Relaxed structures from a DFT study of the (122) twin boundary in C54 TiSi2

They can include metastable forms and reference structures, such as a clean host or a free molecule. Learned potentials proposed many of the starting structures, and made any amorphous part.

The cleaved cell (80 Si and 40 Ti atoms, net moment 0.9 μB), relaxed in r2SCAN with forces of up to 0.21 eV/Å left:
120
Lattice="5.9227 0 0 -0.2075 11.2422 0 0 0 38.4348" pbc="T T F"
Si 2.602 5.455 6.815
Ti 2.819 0.957 7.144
Si 4.518 10.665 7.312
Si 3.534 3.384 7.572
Ti 5.618 1.897 7.762
Si 4.655 6.216 7.842
Si 0.523 4.432 8.089
Ti 5.607 8.564 8.303
Si 1.73 7.087 8.503
Si 0.671 11.072 8.543
Ti 2.678 9.594 8.917
Si 1.804 2.454 9.05
Si 3.779 0.848 9.417
Ti 2.73 4.969 9.57
Si 4.766 3.455 9.771
Si 3.703 7.505 9.918
Ti 5.747 5.981 10.161
Si 4.687 10.071 10.37
Si 0.726 8.526 10.62
Ti 5.833 1.386 10.79
Si 1.705 11.067 10.966
Si 0.821 3.932 11.269
Ti 2.84 2.4 11.45
Si 1.823 6.504 11.65
Si 3.8 4.965 11.882
Ti 2.753 9.016 12.08
Si 4.803 7.511 12.239
Si 3.879 0.309 12.477
Ti 5.715 10.036 12.691
Si 4.887 2.92 12.868
Si 0.916 1.337 13.123
Ti 5.813 5.465 13.371
Si 1.919 3.954 13.507
Si 0.798 7.975 13.819
Ti 2.865 6.477 13.982
Si 1.836 10.552 14.114
Si 3.776 8.977 14.415
Ti 2.967 1.873 14.511
Si 4.97 0.304 14.717
Si 3.907 4.42 15.004
Ti 0.004 2.879 15.192
Si 4.904 6.977 15.509
Si 0.933 5.438 15.685
Ti -0.132 9.504 15.84
Si 1.023 0.752 16.137
Si 1.958 8 16.101
Ti 2.89 10.504 16.446
Si 2.107 3.363 16.561
Si 4.074 1.782 16.79
Ti 2.922 5.926 17.176
Si 4.888 4.364 17.313
Si 3.864 8.51 17.876
Ti -0.038 6.918 17.988
Si 1.08 9.407 18.036
Si 4.951 10.862 18.041
Ti 0.188 2.28 18.137
Si 2.298 0.914 18.203
Si 0.988 4.664 18.52
Ti 3.062 3.322 18.957
Si 4.343 1.277 19.56
Si 3.601 5.783 19.565
Ti 2.906 10.226 19.703
Si 2.026 7.645 19.782
Si 1.076 0.564 20.144
Ti -0.014 9.265 20.315
Si 1.121 5.266 20.743
Si 5.186 6.872 20.863
Ti 0.09 2.719 21.011
Si 3.942 4.116 21.34
Si 5.041 0.015 21.544
Ti 3.038 1.622 21.698
Si 3.834 8.775 21.768
Si 1.921 10.318 22.086
Ti 2.987 6.291 22.27
Si 0.959 7.808 22.45
Si 1.975 3.722 22.7
Ti -0.06 5.26 22.883
Si 0.993 1.117 23.097
Si 4.982 2.698 23.356
Ti -0.131 9.83 23.543
Si 3.946 0.113 23.747
Si 4.896 7.326 23.973
Ti 2.846 8.818 24.144
Si 3.876 4.748 24.369
Si 1.912 6.279 24.599
Ti 2.927 2.193 24.799
Si 0.908 3.723 24.985
Si 1.785 10.878 25.244
Ti 5.893 1.172 25.422
Si 0.808 8.309 25.6
Si 4.769 9.875 25.862
Ti -0.105 5.779 26.07
Si 3.756 7.278 26.234
Si 4.881 3.253 26.479
Ti 2.825 4.754 26.679
Si 3.85 0.658 26.859
Si 1.899 2.227 27.133
Ti 2.736 9.374 27.284
Si 0.68 10.894 27.519
Si 1.811 6.808 27.791
Ti 5.687 8.329 27.924
Si 0.822 4.236 28.185
Si 4.788 5.788 28.387
Ti 5.774 1.723 28.541
Si 3.773 3.239 28.73
Si 4.628 10.399 28.966
Ti 2.774 0.672 29.209
Si 3.665 7.828 29.346
Si 1.634 9.269 29.516
Ti 2.778 5.328 29.803
Si 0.796 6.72 30.304
Ti 5.723 4.157 30.521
Si 2.385 3.031 30.698
Si 0.827 1.367 30.933
Si 4.457 1.769 30.882
Ti 5.524 8.771 30.978
Si 3.849 10.617 31.297
Si 4.588 6.356 31.41
Si 1.47 10.504 31.54
Ti 2.732 8.067 31.619
